Relaxed crystal structures

Ti4CoBi2 (I4/mcm), relaxed in PBE:
{"group": "I4/mcm", "cell": {"a": 10.597, "c": 4.871}, "sites": [["Bi", "8h", 0.1397, 0.6397, 0], ["Ti", "16k", 0.0803, 0.193, 0], ["Co", "4a", 0, 0, 0.25]]}

Zr4SiBi2 (I4/mcm), relaxed in PBE:
{"group": "I4/mcm", "cell": {"a": 11.13, "c": 5.276}, "sites": [["Bi", "8h", 0.1393, 0.6393, 0], ["Zr", "16k", 0.0835, 0.2008, 0], ["Si", "4a", 0, 0, 0.25]]}

Zr4SiSb2 (I4/mcm), relaxed in PBE:
{"group": "I4/mcm", "cell": {"a": 10.967, "c": 5.238}, "sites": [["Sb", "8h", 0.1448, 0.6448, 0], ["Zr", "16k", 0.083, 0.2054, 0], ["Si", "4a", 0, 0, 0.25]]}

Sc4AuTe2 (I4/mcm), relaxed in PBE:
{"group": "I4/mcm", "cell": {"a": 11.057, "c": 5.602}, "sites": [["Te", "8h", 0.1497, 0.6497, 0], ["Sc", "16k", 0.084, 0.21, 0], ["Au", "4a", 0, 0, 0.25]]}

Sc4CuTe2 (I4/mcm), relaxed in PBE:
{"group": "I4/mcm", "cell": {"a": 11.08, "c": 5.325}, "sites": [["Te", "8h", 0.1496, 0.6496, 0], ["Sc", "16k", 0.0813, 0.2014, 0], ["Cu", "4a", 0, 0, 0.25]]}

Ca4Bi2As (I4/mcm), relaxed in PBE:
{"group": "I4/mcm", "cell": {"a": 12.049, "c": 5.98}, "sites": [["Bi", "8h", 0.1511, 0.6511, 0], ["Ca", "16k", 0.0815, 0.2141, 0], ["As", "4a", 0, 0, 0.25]]}

Ca4Bi2Sb (I4/mcm), relaxed in PBE:
{"group": "I4/mcm", "cell": {"a": 12.343, "c": 6.091}, "sites": [["Bi", "8h", 0.1567, 0.6567, 0], ["Ca", "16k", 0.0813, 0.2234, 0], ["Sb", "4a", 0, 0, 0.25]]}

Zr4GeTe2 (I4/mcm), relaxed in PBE:
{"group": "I4/mcm", "cell": {"a": 10.994, "c": 5.274}, "sites": [["Te", "8h", 0.1451, 0.6451, 0], ["Zr", "16k", 0.0847, 0.2061, 0], ["Ge", "4a", 0, 0, 0.25]]}

Ca4As3 (I-43d), no spin, relaxed in PBE:
{"group": "I-43d", "cell": {"a": 8.961}, "sites": [["As", "12a", 0.375, 0, 0.25], ["Ca", "16c", 0.0698, 0.0698, 0.0698]]}
